Relaxed structures from a DFT study of these cases:
- the reaction O-H* + Hf(NMe2)4 → O-Hf(NMe2)3* + HNMe2 (Hf(NMe2)4 = tetrakis(dimethylamido)hafnium) at a full inhibitor layer of butylphosphonic acid (bound by BuPO3H2 + OH* → PC4H10O3* + H2O; 5.4 per nm²), less one molecule per cell, on amorphous Al2O3 with 7.2 OH per nm²
- tetrakis(dimethylamido)hafnium adsorbed on a full inhibitor layer of butylphosphonic acid (bound by BuPO3H2 + OH* → PC4H10O3* + H2O; 5.4 per nm²), less one molecule per cell, on amorphous Al2O3 with 7.2 OH per nm²
- the reaction [C4H9O3P]H* + Hf(NMe2)4 → [C4H9O3P]Hf(NMe2)3* + HNMe2 (Hf(NMe2)4 = tetrakis(dimethylamido)hafnium) at a full inhibitor layer of butylphosphonic acid (bound by BuPO3H2 + OH* → PC4H10O3* + H2O; 5.4 per nm²), less one molecule per cell, on amorphous Al2O3 with 7.2 OH per nm²
- the reaction O-H* + Hf(NMe2)4 → O-Hf(NMe2)3* + HNMe2 (Hf(NMe2)4 = tetrakis(dimethylamido)hafnium) at a full inhibitor layer of butylphosphonic acid (bound by BuPO3H2 + OH* → PC4H10O3* + H2O; 5.4 per nm²) on amorphous Al2O3 with 7.2 OH per nm²
- the reaction [C4H9O3P]H* + Hf(NMe2)4 → [C4H9O3P]Hf(NMe2)3* + HNMe2 (Hf(NMe2)4 = tetrakis(dimethylamido)hafnium) at a full inhibitor layer of butylphosphonic acid (bound by BuPO3H2 + OH* → PC4H10O3* + H2O; 5.4 per nm²) on amorphous Al2O3 with 7.2 OH per nm²
- tetrakis(dimethylamido)hafnium adsorbed on a full inhibitor layer of butylphosphonic acid (bound by BuPO3H2 + OH* → PC4H10O3* + H2O; 5.4 per nm²) on amorphous Al2O3 with 7.2 OH per nm²

They can include metastable forms and reference structures, such as a clean host or a free molecule. Learned potentials proposed many of the starting structures, and made any amorphous part.

A slab (Al36C24H68O73P6), relaxed in r2SCAN+rVV10 with the first 52 atoms held:
207
Lattice="10.3634 0 0 -0.0736 10.699 0 0 0 32.5" pbc="T T F"
H 0.559 4.656 6
H 9.607 0.713 6.199
H 5.632 10.403 6.731
O 0.467 5.129 6.829
O 9.748 10.666 6.761
H 9.216 6.821 7.071
O 5.081 10.394 7.52
H 5.85 3.325 7.611
H 1.074 0.032 7.696
O 8.667 6.339 7.703
O 9.895 2.857 7.856
O 7.309 9.059 7.923
O 7.394 1.112 8.008
O 5.21 2.731 8.013
O 2.407 3.369 8.13
Al 9.449 4.684 8.081
Al 1.776 5.05 8.104
O 2.843 6.349 8.106
Al 8.641 10.293 8.097
O 1.708 0.529 8.281
Al 1.059 2.227 8.485
Al 5.694 1.061 8.626
O 7.882 4.029 8.639
O 9.609 8.793 8.656
Al 8.473 2.212 8.85
Al 5.698 9.097 8.78
Al 8.071 7.672 8.858
O 3.776 9.044 9.201
Al 3.864 3.176 9.336
O 0.419 4.942 9.326
O 9.387 0.712 9.424
Al 3.141 7.388 9.432
O 4.031 1.361 9.509
O 6.329 7.542 9.528
Al 2.936 10.63 9.5
O 5.972 10.427 9.972
Al 6.879 4.149 10.114
O 0.801 2.328 10.245
O 5.134 4.168 10.174
Al 10.305 8.272 10.16
O 1.593 7.613 10.329
O 9.011 7.104 10.36
O 7.605 2.534 10.503
O 2.728 4.054 10.619
Al 0.226 0.58 10.739
O 4.096 6.629 10.674
Al 0.954 4.024 10.781
O 1.936 10.629 10.955
O 7.274 5.504 11.122
Al 5.875 6.843 11.183
O 9.971 9.604 11.252
Al 4.009 4.947 11.604
Al 8.901 5.941 11.7
Al 5.877 10.212 11.691
O 10.037 4.531 11.93
Al 8.236 1.936 12.05
Al 1.992 7.284 12.1
O 6.257 8.472 12.151
O 9.89 1.355 12.256
O 4.414 0.153 12.352
O 7.181 0.533 12.507
O 4.608 3.43 12.63
O 2.46 5.627 12.593
O 5.237 5.892 12.645
Al 2.543 10.349 12.645
O 0.304 7.47 12.677
Al 10.083 9.164 12.91
Al 4.165 1.796 13.12
O 2.779 8.557 13.096
O 7.759 3.228 13.207
O 2.481 1.452 13.313
O 8.592 6.001 13.447
O 0.896 10.282 13.468
Al 6.068 3.525 13.712
Al 0.736 1.335 13.795
Al 9.451 4.38 13.827
Al 6.997 8.457 13.789
O 8.717 8.649 13.847
Al 6.894 0.732 14.272
O 5.547 1.859 14.281
Al 2.104 5.366 14.31
Al 4.993 6.097 14.343
O 10.298 2.815 14.353
Al 9.767 7.034 14.419
O 0.408 5.498 14.584
O 6.23 9.822 14.656
O 6.161 7.311 14.82
O 3.345 6.603 14.871
O 5.755 4.646 15.007
Al 2.613 8.267 15.045
O 8.334 1.003 15.127
O 2.775 3.96 15.112
O 0.819 8.128 15.13
O 3.517 9.925 15.289
O 8.565 4.148 15.549
Al 9.068 2.475 15.617
H 2.879 10.6 15.609
O 1.101 0.767 15.688
H 6.581 6.903 15.681
H 0.507 8.354 16.018
Al 5.168 9.786 16.048
O 8.951 7.254 16.053
H 8.909 10.41 16.217
H 8.953 4.609 16.363
P 3.075 3.784 16.614
O 3.183 2.243 16.819
O 6.637 2.712 16.848
O 6.911 6.114 16.82
Al 6.128 4.469 16.856
O 9.564 10.21 16.936
O 5.91 0.364 16.983
P 0.292 0.731 16.97
O 2.597 8.163 16.966
O 9.862 2.041 17.144
O 4.356 4.435 17.084
O 5.046 8.464 17.167
H 0.813 4.091 17.344
P 8.362 6.543 17.278
H 1.794 5.55 17.472
H 3.844 2.079 17.604
C 1.792 4.466 17.637
O 9.158 5.36 17.734
P 6.159 1.622 17.83
P 3.766 8.033 17.96
H 7.846 8.693 18.202
H 2.164 0.992 18.327
C 1.245 0.419 18.427
H 1.435 10.063 18.353
H 8.211 0.708 18.597
O 4.874 1.952 18.584
O 3.911 6.666 18.561
C 8.106 7.715 18.616
O 6.494 4.445 18.69
H 3.712 10.21 18.957
C 7.415 1.29 19.061
C 2.11 4.158 19.104
H 7.218 7.349 19.143
H 10.09 8.401 19.148
H 7.847 2.266 19.301
H 1.944 3.093 19.293
H 3.169 4.348 19.288
C 3.531 9.194 19.319
H 4.697 6.316 19.54
C 9.288 7.788 19.58
H 2.47 9.125 19.566
H 0.051 1.718 19.673
H 9.708 6.787 19.696
C 0.553 0.747 19.754
H 5.024 2.848 19.887
H 1.432 6.039 19.851
H 10.134 0.009 19.952
H 0.241 4.756 19.995
P 6.118 4.672 20.127
C 1.309 4.98 20.103
H 6.758 10.215 20.139
C 6.852 0.597 20.307
O 5.36 5.983 20.368
H 5.289 8.454 20.39
H 5.814 0.894 20.462
C 4.323 8.918 20.607
H 2.316 1.534 20.7
O 5.264 3.458 20.651
H 8.213 3.882 20.845
H 8.522 9.348 20.846
C 1.536 0.798 20.925
H 8.137 5.626 20.854
C 8.89 8.326 20.947
H 1.98 10.54 21.023
C 7.585 4.728 21.144
H 3.262 7.116 21.128
H 4.544 9.875 21.084
H 8.041 7.744 21.326
H 8.674 0.65 21.464
C 1.788 4.729 21.527
C 7.622 0.918 21.58
H 2.849 4.974 21.626
C 3.552 8.057 21.6
H 0.495 8.919 21.614
H 7.6 2 21.737
H 1.675 3.679 21.802
C 10.034 8.285 21.946
H 2.62 8.571 21.859
H 0.067 7.272 22.046
C 0.868 1.141 22.249
H 0.267 2.05 22.165
H 1.233 5.323 22.257
H 0.204 0.34 22.58
C 7.319 4.699 22.647
H 5.288 7.294 22.626
H 6.965 9.834 22.675
C 7.039 0.221 22.801
H 6.73 3.811 22.896
H 6.706 5.561 22.93
C 4.345 7.786 22.869
H 9.724 8.628 22.936
H 6.004 0.533 22.966
H 1.61 1.303 23.033
H 9.236 3.861 23.133
H 9.178 5.609 23.221
H 4.574 8.716 23.395
C 8.611 4.702 23.455
H 3.795 7.138 23.554
H 7.606 0.455 23.704
C 8.362 4.616 24.954
H 7.83 3.696 25.208
H 7.752 5.454 25.298
H 9.296 4.628 25.517

A slab (Al36C32H92HfN4O73P6), relaxed in r2SCAN+rVV10 with the first 52 atoms held:
244
Lattice="10.3634 0 0 -0.0736 10.699 0 0 0 37.5" pbc="T T F"
H 0.559 4.656 6
H 9.607 0.713 6.199
H 5.632 10.403 6.731
O 0.467 5.129 6.829
O 9.748 10.666 6.761
H 9.216 6.821 7.071
O 5.081 10.394 7.52
H 5.85 3.325 7.611
H 1.074 0.032 7.696
O 8.667 6.339 7.703
O 9.895 2.857 7.856
O 7.309 9.059 7.923
O 7.394 1.112 8.008
O 5.21 2.731 8.013
O 2.407 3.369 8.13
Al 9.449 4.684 8.081
Al 1.776 5.05 8.104
O 2.843 6.349 8.106
Al 8.641 10.293 8.097
O 1.708 0.529 8.281
Al 1.059 2.227 8.485
Al 5.694 1.061 8.626
O 7.882 4.029 8.639
O 9.609 8.793 8.656
Al 8.473 2.212 8.85
Al 5.698 9.097 8.78
Al 8.071 7.672 8.858
O 3.776 9.044 9.201
Al 3.864 3.176 9.336
O 0.419 4.942 9.326
O 9.387 0.712 9.424
Al 3.141 7.388 9.432
O 4.031 1.361 9.509
O 6.329 7.542 9.528
Al 2.936 10.63 9.5
O 5.972 10.427 9.972
Al 6.879 4.149 10.114
O 0.801 2.328 10.245
O 5.134 4.168 10.174
Al 10.305 8.272 10.16
O 1.593 7.613 10.329
O 9.011 7.104 10.36
O 7.605 2.534 10.503
O 2.728 4.054 10.619
Al 0.226 0.58 10.739
O 4.096 6.629 10.674
Al 0.954 4.024 10.782
O 1.936 10.629 10.955
O 7.274 5.504 11.122
Al 5.875 6.843 11.183
O 9.971 9.604 11.252
Al 4.009 4.947 11.604
Al 8.903 5.94 11.7
Al 5.88 10.223 11.697
O 10.038 4.528 11.925
Al 8.242 1.933 12.042
Al 1.985 7.28 12.112
O 6.251 8.48 12.173
O 9.892 1.352 12.257
O 4.421 0.167 12.359
O 7.187 0.54 12.52
O 4.599 3.438 12.604
O 2.469 5.625 12.605
O 5.247 5.895 12.643
Al 2.549 10.346 12.65
O 0.295 7.463 12.688
Al 10.071 9.152 12.915
Al 4.159 1.812 13.125
O 2.779 8.555 13.1
O 7.767 3.249 13.165
O 2.478 1.451 13.306
O 8.584 5.986 13.442
O 0.894 10.267 13.461
Al 6.076 3.561 13.64
Al 0.742 1.32 13.789
Al 9.438 4.361 13.815
Al 6.983 8.5 13.817
O 8.711 8.643 13.882
Al 6.898 0.773 14.289
O 5.564 1.916 14.264
O 10.328 2.811 14.348
Al 2.106 5.34 14.328
Al 4.953 6.138 14.323
Al 9.749 7.001 14.44
O 0.402 5.474 14.575
O 6.205 9.867 14.663
O 6.142 7.327 14.843
O 3.326 6.617 14.872
O 5.725 4.671 14.95
O 8.333 1.039 15.149
O 2.813 3.946 15.112
Al 2.603 8.292 15.07
O 0.797 8.1 15.173
O 3.464 10.017 15.241
O 8.522 4.084 15.523
Al 9.152 2.46 15.638
H 2.793 10.66 15.574
O 1.081 0.713 15.676
H 6.523 7.026 15.712
O 8.856 7.078 16.04
H 0.48 8.389 16.041
Al 5.102 9.994 16.032
H 8.887 10.423 16.227
H 8.863 4.534 16.372
P 3.018 3.694 16.639
Al 5.993 4.505 16.705
O 5.897 0.685 16.776
O 3.073 2.2 16.896
H 0.77 4.303 16.939
O 2.689 8.239 16.95
O 9.543 10.185 16.934
P 0.311 0.676 16.984
O 6.822 6.027 17.028
O 4.319 4.335 17.124
O 9.91 2.003 17.171
O 5.105 8.731 17.201
O 6.668 2.987 17.294
P 8.328 6.406 17.319
C 1.679 4.495 17.506
H 1.868 5.575 17.452
O 9.092 5.186 17.734
P 6.08 1.707 17.921
H 3.939 2.015 17.893
P 3.887 8.034 17.922
H 7.942 8.568 18.14
H 2.2 0.864 18.317
O 4.19 6.63 18.275
C 1.266 0.316 18.429
H 1.429 9.951 18.369
H 0.139 7.44 18.485
H 8.189 0.929 18.605
O 4.732 1.87 18.63
C 8.325 7.649 18.587
H 1.442 2.967 18.996
C 1.467 4.057 18.958
C 7.243 1.119 19.116
H 6.392 9.81 19.106
H 0.466 4.397 19.242
C 9.739 7.841 19.164
H 9.946 8.907 19.242
H 7.614 7.338 19.358
H 3.814 9.992 19.353
H 5.002 5.74 19.452
C 3.573 8.931 19.466
H 2.497 8.862 19.629
H 0.103 1.649 19.696
H 2.655 5.644 19.749
C 0.598 0.675 19.764
H 7.391 1.949 19.814
H 3.466 4.096 19.756
O 5.779 5.249 19.83
C 6.625 10.59 19.836
C 2.503 4.58 19.942
H 10.103 10.653 20
H 8.06 4.237 20.192
H 5.759 0.178 20.308
H 9.875 6.106 20.411
H 8.472 9.659 20.438
C 9.889 7.192 20.532
H 5.37 8.319 20.518
H 2.371 1.475 20.671
H 4.035 7.221 20.658
C 4.287 8.283 20.661
H 1.676 7.291 20.755
H 2.123 10.454 20.843
C 1.637 0.687 20.878
C 7.562 10.043 20.901
H 9.014 7.455 21.137
P 5.989 4.536 21.226
C 7.79 4.585 21.195
H 8.058 5.64 21.216
O 5.46 3.144 21.321
C 0.774 7.62 21.27
C 2.113 4.375 21.398
H 0.808 8.709 21.362
H 7.082 9.181 21.366
H 8.703 1.102 21.567
H 1.127 4.798 21.613
H 2.09 3.316 21.662
H 4.165 0.292 21.766
H 9.511 3.482 21.846
C 7.987 0.379 21.955
C 3.913 8.812 22.048
H 2.835 4.869 22.055
H 2.828 8.765 22.164
C 1.055 0.841 22.272
H 7.1 0.94 22.257
C 8.557 3.819 22.268
H 0.811 7.203 22.278
H 0.48 1.763 22.378
O 5.465 5.44 22.377
C 4.4 10.197 22.45
H 0.386 0.011 22.51
H 8.013 2.91 22.533
H 5.485 10.225 22.52
H 6.873 7.278 22.56
H 4.308 8.094 22.772
H 8.358 10.623 22.843
H 1.848 0.849 23.02
H 4.595 3.135 22.966
H 9.482 5.483 23.259
H 4.008 10.443 23.44
C 8.854 4.625 23.525
C 7.123 7.711 23.527
H 6.931 8.793 23.487
H 8.208 7.593 23.694
H 7.929 5.06 23.926
H 2.495 3.011 23.997
N 4.585 3.263 23.991
H 5.748 1.491 24.122
H 6.673 3.001 24.149
H 0.113 3.363 24.201
H 1.133 6.526 24.203
H 1.906 4.946 24.257
Hf 4.944 5.597 24.417
C 5.755 2.522 24.49
H 3.396 1.596 24.555
C 3.363 2.69 24.569
C 9.546 3.786 24.589
N 6.345 7.098 24.581
H 2.387 8.519 24.633
C 1.884 5.925 24.736
N 3.18 6.562 24.717
H 8.918 2.947 24.904
C 3.083 7.913 25.235
H 4.055 8.405 25.222
H 9.791 4.371 25.478
H 5.742 2.521 25.578
H 3.255 3.017 25.605
H 1.506 5.789 25.763
C 6.677 7.742 25.839
H 6.497 8.827 25.781
H 7.364 4.755 26.1
H 7.742 7.612 26.092
H 2.707 7.917 26.27
N 5.29 4.987 26.363
H 6.077 7.341 26.655
C 6.6 4.656 26.876
H 3.315 5.183 27.053
H 6.655 3.628 27.27
C 4.306 4.907 27.419
H 6.888 5.323 27.704
H 4.239 3.893 27.849
H 4.552 5.583 28.254

A slab (Al36C30H85HfN3O73P6), relaxed in r2SCAN+rVV10 with the first 52 atoms held:
234
Lattice="10.3634 0 0 -0.0736 10.699 0 0 0 37.5" pbc="T T F"
H 0.559 4.656 6
H 9.607 0.713 6.199
H 5.632 10.403 6.731
O 0.467 5.129 6.829
O 9.748 10.666 6.761
H 9.216 6.821 7.071
O 5.081 10.394 7.52
H 5.85 3.325 7.611
H 1.074 0.032 7.696
O 8.667 6.339 7.703
O 9.895 2.857 7.856
O 7.309 9.059 7.923
O 7.394 1.112 8.008
O 5.21 2.731 8.013
O 2.407 3.369 8.13
Al 9.449 4.684 8.081
Al 1.776 5.05 8.104
O 2.843 6.349 8.106
Al 8.641 10.293 8.097
O 1.708 0.529 8.281
Al 1.059 2.227 8.485
Al 5.694 1.061 8.626
O 7.882 4.029 8.639
O 9.609 8.793 8.656
Al 8.473 2.212 8.85
Al 5.698 9.097 8.78
Al 8.071 7.672 8.858
O 3.776 9.044 9.201
Al 3.864 3.176 9.336
O 0.419 4.942 9.326
O 9.387 0.712 9.424
Al 3.141 7.388 9.432
O 4.031 1.361 9.509
O 6.329 7.542 9.528
Al 2.936 10.63 9.5
O 5.972 10.427 9.972
Al 6.879 4.149 10.114
O 0.801 2.328 10.245
O 5.134 4.168 10.174
Al 10.305 8.272 10.16
O 1.593 7.613 10.329
O 9.011 7.104 10.36
O 7.605 2.534 10.503
O 2.728 4.054 10.619
Al 0.226 0.58 10.739
O 4.096 6.629 10.674
Al 0.954 4.024 10.782
O 1.936 10.629 10.955
O 7.274 5.504 11.122
Al 5.875 6.843 11.183
O 9.971 9.604 11.252
Al 4.009 4.947 11.604
Al 8.903 5.941 11.702
Al 5.878 10.221 11.697
O 10.038 4.53 11.926
Al 8.241 1.932 12.044
Al 1.984 7.283 12.111
O 6.252 8.476 12.172
O 9.892 1.352 12.257
O 4.418 0.166 12.36
O 7.183 0.54 12.52
O 4.604 3.431 12.598
O 2.466 5.628 12.595
O 5.247 5.893 12.643
O 0.294 7.463 12.688
Al 2.547 10.346 12.65
Al 10.068 9.151 12.914
Al 4.157 1.809 13.13
O 2.779 8.556 13.102
O 7.771 3.249 13.171
O 2.476 1.446 13.312
O 8.585 5.986 13.446
O 0.892 10.265 13.46
Al 6.077 3.553 13.636
Al 0.737 1.317 13.793
Al 9.444 4.363 13.815
Al 6.982 8.489 13.817
O 8.709 8.641 13.881
Al 6.896 0.764 14.292
O 5.564 1.91 14.269
O 10.33 2.815 14.35
Al 2.108 5.342 14.315
Al 4.955 6.128 14.324
Al 9.749 7.004 14.447
O 0.406 5.476 14.574
O 6.203 9.856 14.659
O 5.733 4.661 14.946
O 3.327 6.612 14.866
O 6.14 7.32 14.85
O 8.344 1.038 15.127
O 2.845 3.94 15.059
Al 2.606 8.287 15.07
O 0.8 8.101 15.175
O 3.474 10.007 15.258
O 8.536 4.092 15.542
Al 9.149 2.459 15.635
H 2.811 10.658 15.586
O 1.057 0.707 15.676
H 6.535 6.994 15.705
O 8.856 7.096 16.047
H 0.486 8.378 16.048
Al 5.117 9.98 16.042
H 8.876 10.409 16.229
H 8.886 4.547 16.378
P 3.035 3.667 16.584
Al 6.002 4.481 16.7
O 5.981 0.643 16.775
O 3.103 2.167 16.811
H 0.778 4.204 16.857
O 2.692 8.207 16.949
O 9.524 10.178 16.943
P 0.291 0.67 16.986
O 6.833 6.002 17.01
O 4.318 4.314 17.107
O 9.891 1.997 17.174
O 5.097 8.751 17.243
O 6.67 2.961 17.286
H 1.815 5.525 17.349
P 8.323 6.427 17.33
C 1.672 4.44 17.43
H 3.938 1.969 17.808
O 9.121 5.242 17.771
P 6.09 1.679 17.917
P 3.881 8.024 17.932
H 7.835 8.595 18.059
H 2.206 0.813 18.304
O 4.226 6.622 18.267
C 1.244 0.319 18.436
H 1.347 9.941 18.428
O 4.715 1.809 18.571
C 8.191 7.698 18.571
H 8.189 0.953 18.697
H 0.006 7.625 18.707
C 1.484 4.026 18.894
H 1.932 3.043 19.071
H 0.408 3.929 19.064
C 7.229 1.16 19.174
H 5.069 5.74 19.283
H 7.403 7.387 19.265
C 9.512 7.951 19.311
H 6.499 9.817 19.322
H 9.636 9.025 19.449
H 3.697 9.974 19.362
C 3.513 8.902 19.476
H 0.212 1.797 19.639
H 2.439 8.774 19.64
C 0.59 0.778 19.748
O 5.763 5.161 19.734
H 1.647 6.003 19.685
H 7.356 2.044 19.806
H 3.133 5.09 19.755
C 2.057 5.009 19.9
H 10.087 0.153 19.974
C 6.62 10.681 19.981
H 5.701 0.251 20.343
H 9.601 6.173 20.507
H 5.338 8.403 20.542
H 4.069 7.219 20.648
H 2.437 1.37 20.669
C 9.546 7.255 20.665
C 4.257 8.291 20.667
C 1.588 0.712 20.896
H 8.467 9.96 20.86
H 1.921 10.401 20.954
H 7.903 3.824 21.057
H 1.288 7.524 21.097
O 5.02 3.152 21.213
P 5.628 4.498 21.159
H 8.593 7.451 21.172
C 7.485 10.313 21.184
C 1.753 4.599 21.329
H 0.679 4.456 21.482
H 7.755 5.499 21.539
H 2.264 3.662 21.564
C 0.318 7.724 21.555
C 7.344 4.503 21.711
H 0.25 8.8 21.742
H 7.019 9.459 21.687
H 4.057 0.264 21.755
H 8.386 1.535 21.766
H 2.091 5.356 22.043
C 3.828 8.789 22.047
O 4.901 5.538 22.098
H 2.744 8.68 22.142
C 7.714 0.77 22.162
C 0.989 1.084 22.241
H 0.576 2.093 22.218
H 6.75 1.251 22.343
H 0.183 0.4 22.521
H 0.312 7.215 22.522
C 4.24 10.19 22.48
H 5.314 10.249 22.653
H 4.252 8.089 22.778
H 1.745 1.053 23.028
H 9.436 3.207 22.956
H 8.13 0.441 23.117
H 6.971 7.35 23.11
C 7.504 4.102 23.172
H 3.45 3.154 23.406
H 6.964 3.172 23.371
H 9.482 4.899 23.391
H 3.747 10.452 23.419
C 8.958 3.958 23.59
H 7.045 4.862 23.819
H 4.651 2.05 24.036
Hf 4.493 5.723 24.055
C 6.953 7.634 24.165
H 6.873 8.73 24.215
C 3.939 2.833 24.333
H 0.621 6.004 24.425
H 1.585 8.291 24.393
H 1.701 4.614 24.509
N 2.672 6.481 24.591
H 7.921 7.353 24.607
N 5.846 6.993 24.842
H 3.286 8.477 24.843
C 1.543 5.627 24.889
H 3.176 2.378 24.985
N 4.611 3.941 24.986
C 2.404 7.85 24.982
C 9.109 3.566 25.051
H 8.593 2.623 25.252
H 10.156 3.437 25.331
H 8.676 4.325 25.709
H 6.114 2.77 25.887
H 1.354 5.554 25.972
H 2.111 7.912 26.042
C 5.357 3.525 26.147
C 5.732 7.384 26.232
H 5.613 8.472 26.338
H 5.877 4.373 26.599
H 4.859 6.912 26.696
H 6.618 7.09 26.812
H 4.703 3.081 26.912

A slab (Al36C28H83HfN4O71P5), relaxed in r2SCAN+rVV10 with the first 52 atoms held:
228
Lattice="10.3634 0 0 -0.0736 10.699 0 0 0 35" pbc="T T F"
H 0.559 4.656 6
H 9.607 0.713 6.199
H 5.632 10.403 6.731
O 0.467 5.129 6.829
O 9.748 10.666 6.761
H 9.216 6.821 7.071
O 5.081 10.394 7.52
H 5.85 3.325 7.611
H 1.074 0.032 7.696
O 8.667 6.339 7.703
O 9.895 2.857 7.856
O 7.309 9.059 7.923
O 7.394 1.112 8.008
O 5.21 2.731 8.013
O 2.407 3.369 8.13
Al 9.449 4.684 8.081
Al 1.776 5.05 8.104
O 2.843 6.349 8.106
Al 8.641 10.293 8.097
O 1.708 0.529 8.281
Al 1.059 2.227 8.485
Al 5.694 1.061 8.626
O 7.882 4.029 8.639
O 9.609 8.793 8.656
Al 8.473 2.212 8.85
Al 5.698 9.097 8.78
Al 8.071 7.672 8.858
O 3.776 9.044 9.201
Al 3.864 3.176 9.336
O 0.419 4.942 9.326
O 9.387 0.712 9.424
Al 3.141 7.388 9.432
O 4.031 1.361 9.509
O 6.329 7.542 9.528
Al 2.936 10.63 9.5
O 5.972 10.427 9.972
Al 6.879 4.149 10.114
O 0.801 2.328 10.245
O 5.134 4.168 10.174
Al 10.305 8.272 10.16
O 1.593 7.613 10.329
O 9.011 7.104 10.36
O 7.605 2.534 10.503
O 2.728 4.054 10.619
Al 0.226 0.58 10.739
O 4.096 6.629 10.674
Al 0.954 4.024 10.781
O 1.936 10.629 10.955
O 7.274 5.504 11.122
Al 5.875 6.843 11.183
O 9.971 9.604 11.252
Al 4.009 4.947 11.604
Al 8.912 5.924 11.704
Al 5.869 10.234 11.697
O 10.039 4.515 11.927
Al 8.255 1.917 12.027
Al 2 7.262 12.106
O 6.246 8.497 12.17
O 9.903 1.353 12.27
O 4.413 0.179 12.373
O 7.188 0.537 12.536
O 4.597 3.427 12.572
O 2.466 5.607 12.615
O 5.243 5.898 12.629
O 0.303 7.449 12.687
Al 2.542 10.343 12.659
Al 10.089 9.153 12.91
Al 4.143 1.821 13.138
O 7.789 3.242 13.124
O 2.781 8.544 13.076
O 2.462 1.468 13.325
Al 6.096 3.558 13.549
O 8.609 5.966 13.462
O 0.894 10.275 13.476
Al 0.728 1.329 13.832
Al 6.998 8.545 13.801
Al 9.37 4.322 13.864
O 8.723 8.65 13.853
Al 6.878 0.786 14.303
O 5.565 1.945 14.257
Al 2.146 5.308 14.349
Al 5.02 6.111 14.325
O 10.251 2.792 14.431
Al 9.81 6.987 14.397
O 0.424 5.425 14.615
O 6.213 9.882 14.703
O 5.919 4.697 14.839
O 6.206 7.323 14.796
O 3.383 6.59 14.855
O 3.025 3.977 15.1
O 0.848 8.082 15.144
Al 2.65 8.242 15.066
O 3.449 9.942 15.225
O 8.247 1.048 15.263
O 8.349 4.039 15.62
H 2.783 10.586 15.561
O 1.103 0.728 15.694
Al 9.077 2.469 15.749
H 6.471 7.223 15.732
O 8.944 7.207 16.019
H 0.516 8.376 16.004
Al 5.08 9.921 16.059
H 8.846 10.471 16.248
Al 6.658 4.354 16.448
O 3.363 2.063 16.645
P 3.455 3.602 16.559
H 4.277 1.531 16.748
O 5.356 0.691 16.904
O 4.843 4.074 16.943
H 9.329 4.662 16.941
O 9.539 10.179 16.904
P 0.313 0.654 16.99
O 2.747 8.117 16.951
O 5.198 8.473 17.001
O 7.049 5.997 17.105
O 9.941 1.99 17.224
H 1.258 3.877 17.227
P 8.489 6.515 17.288
H 2.192 5.36 17.484
C 2.198 4.273 17.623
O 9.46 5.337 17.653
H 5.569 1 17.837
O 7.171 3.255 17.772
P 3.994 7.897 17.863
O 4.238 6.513 18.333
H 1.486 9.884 18.294
C 1.246 0.225 18.431
H 2.147 0.843 18.446
H 7.923 8.425 18.557
C 8.603 7.581 18.703
H 9.622 7.987 18.686
H 5.256 4.951 18.936
H 3.618 10.036 18.881
P 6.466 3.06 19.142
C 2.324 3.938 19.107
O 5.549 1.877 19.161
H 2.49 2.863 19.245
C 3.884 9.043 19.252
H 0.2 3.898 19.4
H 5.964 9.572 19.438
H 3.199 4.442 19.524
O 5.793 4.433 19.573
H 9.744 10.593 19.606
C 0.422 0.398 19.714
H 0.934 5.45 19.715
H 0.204 1.461 19.857
C 1.073 4.372 19.861
H 3.063 8.703 19.891
H 8.844 5.881 20.015
C 8.331 6.847 20.02
H 7.262 6.628 20.105
C 5.17 9.158 20.071
H 8.525 3.617 20.225
H 8.141 1.899 20.331
C 7.719 2.906 20.421
H 5.5 8.163 20.387
H 1.242 9.472 20.791
H 4.743 0.356 20.929
C 1.073 10.544 20.935
H 2.141 0.302 21
H 9.896 7.808 21.126
C 8.814 7.655 21.216
H 8.358 8.649 21.187
C 1.133 4.049 21.343
H 4.488 5.983 21.295
H 2.166 6.886 21.322
C 4.987 10.069 21.282
H 1.174 2.97 21.512
H 7.064 10.628 21.502
C 7.105 3.129 21.805
H 2.018 4.49 21.807
H 6.194 2.529 21.895
H 6.79 4.174 21.877
H 0.26 4.438 21.873
H 4.179 9.676 21.912
C 6.255 10.209 22.109
C 0.383 0.068 22.231
H 3.857 2.923 22.213
H 9.679 10.315 22.185
H 0.251 1.133 22.437
C 4.554 6.265 22.356
C 2.312 7.138 22.386
H 5.027 7.258 22.413
H 2.648 8.186 22.424
C 8.503 6.978 22.542
H 6.589 9.242 22.495
H 8.963 5.986 22.591
H 7.426 6.846 22.675
H 2.8 1.612 22.766
H 5.238 5.555 22.84
H 8.973 3.341 22.858
H 1.343 7.073 22.886
H 6.184 0.174 22.964
H 8.275 1.737 22.957
C 8.026 2.803 22.972
N 3.261 6.251 23.011
C 3.62 2.282 23.066
H 0.836 10.326 23.08
H 4.495 1.643 23.261
H 8.876 7.559 23.389
N 3.268 3.064 24.224
C 7.381 3.17 24.303
H 6.425 2.655 24.434
H 7.173 4.244 24.351
Hf 3.138 5.054 24.637
H 0.355 3.709 24.72
H 9.664 5.126 24.84
H 2.116 1.542 25.147
H 4.744 7.604 25.075
H 8.021 2.916 25.15
C 0.136 4.596 25.322
C 2.954 2.223 25.363
N 1.306 5.438 25.437
H 6.299 6.96 25.631
H 3.811 1.606 25.673
C 5.219 6.995 25.849
H 0.244 7.235 25.779
N 4.641 5.668 25.886
H 2.655 2.829 26.229
C 1.042 6.622 26.227
H 10.137 4.257 26.305
H 1.938 7.245 26.303
H 6.366 4.745 26.696
H 5.103 7.52 26.81
H 4.865 3.831 26.885
C 5.285 4.841 26.882
H 0.724 6.372 27.251
H 5.167 5.255 27.895
